Relaxed structures from a DFT study of these cases:
- the sublimation Ga2(hmds)2(Me)2(NH2)2(s) → Ga2(hmds)2(Me)2(NH2)2(g); molecular crystal, 2 formula units per primitive cell
- the sublimation 1/2 Ga2(hmds)2(Me)2(NH2)2(s) → GaC7H23N2Si2(g); molecular crystal, 2 formula units per primitive cell
- solid Ga2(hmds)2(Me)2(NH2)2; molecular crystal, 2 formula units per primitive cell
- gaseous Ga2(hmds)2(Me)2(NH2)2; 2 formula units per primitive cell
- gaseous GaC7H23N2Si2, the monomer of Ga2(hmds)2(Me)2(NH2)2; 2 formula units per primitive cell

They can include metastable forms, forms that only their symmetry keeps from distorting, and reference structures, such as a clean host or a free molecule. Many lattices were held, and may come from another functional.

The crystal (GaC7H23N2Si2), relaxed in rev-vdW-DF2 with the lattice free:
{"group": "P2_1/c", "cell": {"a": 6.703, "b": 16.274, "c": 13.749, "beta": 118.21}, "sites": [["C", "4e", 0.007, 0.5203, 0.8046], ["C", "4e", 0.0336, 0.1377, 0.4213], ["C", "4e", 0.0725, 0.2489, 0.2268], ["C", "4e", 0.1456, 0.1098, 0.0059], ["C", "4e", 0.3567, 0.7487, 0.4917], ["C", "4e", 0.3838, 0.7038, 0.7871], ["C", "4e", 0.4004, 0.5368, 0.1646], ["Ga", "4e", 0.4583, 0.0707, 0.056], ["H", "4e", 0.0278, 0.0813, 0.9265], ["H", "4e", 0.0369, 0.6985, 0.0772], ["H", "4e", 0.0727, 0.1069, 0.4998], ["H", "4e", 0.084, 0.5514, 0.8856], ["H", "4e", 0.0859, 0.0673, 0.7585], ["H", "4e", 0.0935, 0.093, 0.0684], ["H", "4e", 0.1003, 0.2004, 0.6813], ["H", "4e", 0.1335, 0.1771, 0.9963], ["H", "4e", 0.1375, 0.2311, 0.8129], ["H", "4e", 0.1467, 0.0015, 0.2902], ["H", "4e", 0.1754, 0.1963, 0.2259], ["H", "4e", 0.195, 0.1467, 0.4198], ["H", "4e", 0.2618, 0.7177, 0.5282], ["H", "4e", 0.3069, 0.576, 0.5487], ["H", "4e", 0.334, 0.5051, 0.0844], ["H", "4e", 0.3344, 0.6398, 0.7918], ["H", "4e", 0.3406, 0.6844, 0.9999], ["H", "4e", 0.3418, 0.7168, 0.7009], ["H", "4e", 0.4257, 0.0791, 0.8579], ["H", "4e", 0.4307, 0.2082, 0.6627], ["H", "4e", 0.4629, 0.2332, 0.9583], ["H", "4e", 0.4796, 0.5055, 0.7721], ["H", "4e", 0.4975, 0.5909, 0.1622], ["N", "4e", 0.2869, 0.6205, 0.3237], ["N", "4e", 0.4641, 0.553, 0.5682], ["Si", "4e", 0.1682, 0.5709, 0.1967], ["Si", "4e", 0.2394, 0.7235, 0.3408]]}

A free molecule (14 C, 2 Ga, 46 H, 4 N and 4 Si atoms), relaxed in rev-vdW-DF2:
70
pbc="F F F"
H 2.591 4.57 0.461
H 2.524 2.93 1.133
H 1.056 3.685 0.458
H 4.971 2.705 -2.342
H 4.835 1.9 -0.76
H 4.945 3.673 -0.855
H 1.067 4.439 -2.608
H 2.421 3.977 -3.662
H 2.655 5.221 -2.412
H 3.561 2.023 -4.451
H 3.708 0.351 -5.029
H 4.62 0.87 -3.597
H 3.57 -1.319 -1.891
H 2.892 -1.997 -3.39
H 1.892 -1.875 -1.928
H 0.529 1.292 -4.687
H -0.209 -0.032 -3.766
H 0.922 -0.397 -5.088
H -2.591 -4.57 -0.461
H -1.056 -3.685 -0.457
H -2.524 -2.93 -1.133
H -4.971 -2.705 2.342
H -4.835 -1.9 0.76
H -4.945 -3.673 0.855
H -1.067 -4.439 2.608
H -2.421 -3.977 3.662
H -2.655 -5.221 2.412
H -3.561 -2.023 4.451
H -3.708 -0.351 5.029
H -4.62 -0.87 3.597
H -3.57 1.319 1.891
H -2.892 1.997 3.39
H -1.892 1.875 1.928
H -0.529 -1.292 4.687
H 0.209 0.032 3.766
H -0.922 0.397 5.088
H -1.073 3.469 -0.693
H -2.235 2.121 -0.612
H -1.529 2.604 -2.178
H 1.073 -3.469 0.693
H 2.235 -2.121 0.612
H 1.529 -2.604 2.178
H -0.082 -1.292 -1.757
H -1.535 -0.715 -1.256
H 0.082 1.292 1.757
H 1.535 0.715 1.256
N 1.849 1.415 -1.725
N -1.849 -1.415 1.725
C 2.143 3.571 0.322
C 4.52 2.78 -1.343
C 2.155 4.263 -2.632
C 3.66 0.977 -4.122
C 2.665 -1.359 -2.52
C 0.723 0.297 -4.254
C -2.143 -3.571 -0.322
C -4.52 -2.78 1.343
C -2.155 -4.263 2.632
C -3.66 -0.977 4.122
C -2.665 1.359 2.52
C -0.723 -0.297 4.254
C -1.319 2.479 -1.105
C 1.319 -2.479 1.105
N -0.53 -0.694 -1.059
N 0.53 0.694 1.059
Si 2.64 2.929 -1.388
Si 2.203 0.386 -3.08
Si -2.64 -2.929 1.388
Si -2.203 -0.386 3.08
Ga 0.157 1.196 -0.87
Ga -0.157 -1.196 0.87

A free molecule (14 C, 2 Ga, 46 H, 4 N and 4 Si atoms), relaxed in rev-vdW-DF2:
70
pbc="F F F"
H 4.03 -4.95 -1.288
H 4.742 -3.343 -1.011
H 4.281 -3.847 -2.655
H 0.793 -3.548 0.785
H 2.519 -3.457 1.22
H 1.865 -4.923 0.464
H 1.122 -5.116 -2.45
H 1.255 -3.704 -3.523
H 0.013 -3.737 -2.255
H 4.652 -1.763 -3.578
H 3.847 -0.833 -4.86
H 3.18 -2.398 -4.357
H 0.552 -0.788 -4.101
H 1.427 0.686 -4.577
H 0.406 0.678 -3.124
H 4.605 0.6 -1.749
H 3.171 1.607 -1.478
H 3.937 1.573 -3.081
H -1.648 4.995 -0.302
H -1.353 3.433 -1.085
H -0.222 4.045 0.153
H -2.754 4.121 3.573
H -1.012 4.042 3.212
H -2.017 5.325 2.497
H -4.821 2.977 1.495
H -4.401 4.456 0.599
H -4.326 2.869 -0.208
H -4.334 2.022 3.626
H -3.931 0.721 4.763
H -2.893 2.157 4.667
H -0.43 0.579 4.218
H -1.413 -0.858 4.583
H -0.34 -0.839 3.168
H -3.897 -1.524 2.951
H -4.485 -0.422 1.682
H -3.097 -1.478 1.364
H 3.458 -0.197 1.689
H 2.346 -1.362 2.448
H 1.967 0.377 2.486
H -2.436 1.546 -2.207
H -1.876 -0.125 -2.466
H -3.34 0.189 -1.496
H 0.875 1.58 -1.281
H 0.93 1.949 0.318
H -0.732 -1.556 1.279
H -0.763 -1.869 -0.333
N 2.163 -1.477 -1.361
N -1.899 1.529 1.488
C 3.987 -3.893 -1.597
C 1.809 -3.821 0.46
C 1.055 -4.016 -2.485
C 3.67 -1.484 -3.988
C 1.116 0.076 -3.712
C 3.668 0.952 -2.211
C -1.286 3.968 -0.124
C -2.003 4.259 2.782
C -4.134 3.395 0.742
C -3.497 1.46 4.069
C -1.033 -0.225 3.764
C -3.577 -0.854 2.135
C 2.398 -0.427 1.871
C -2.33 0.559 -1.733
N 0.663 1.218 -0.349
N -0.494 -1.168 0.364
Si 2.259 -3.212 -1.272
Si 2.624 -0.53 -2.743
Si -2.328 3.201 1.256
Si -2.467 0.53 2.792
Ga 1.444 -0.579 0.157
Ga -1.262 0.648 -0.081

A free molecule (7 C, 1 Ga, 23 H, 2 N and 2 Si atoms), relaxed in rev-vdW-DF2:
35
pbc="F F F"
H -0.72 2.669 1.98
H -1.372 3.865 0.995
H -1.079 1.7 -2.949
H -0.59 3.352 -2.475
H -2.268 2.818 -2.225
H 3.142 0.955 -2.037
H 2.327 2.023 -0.878
H 1.553 1.626 -2.438
H 2.277 -1.908 0.916
H 2.879 -0.255 1.178
H 3.574 -1.266 -0.114
H 0.365 -1.204 -2.92
H 0.711 -2.53 -1.788
H 2.033 -1.798 -2.727
H -1.252 -2.882 -0.218
H -1.359 -3.234 1.523
H 0.23 -3.024 0.76
H 0.812 -0.782 2.954
H -0.789 -1.157 3.64
H -0.375 0.517 3.207
H -3.215 -0.547 0.158
H -2.933 0.694 1.41
H -3.319 -0.976 1.881
N -1.064 2.9 1.053
N -0.094 0.146 -0.023
Ga -0.761 1.852 -0.412
C -1.218 2.492 -2.203
C 2.158 1.218 -1.614
C 2.637 -1.002 0.405
C 1.097 -1.58 -2.187
C -0.807 -2.655 0.764
C -0.26 -0.535 2.898
C -2.766 -0.363 1.149
Si 1.384 -0.313 -0.823
Si -0.938 -0.817 1.161
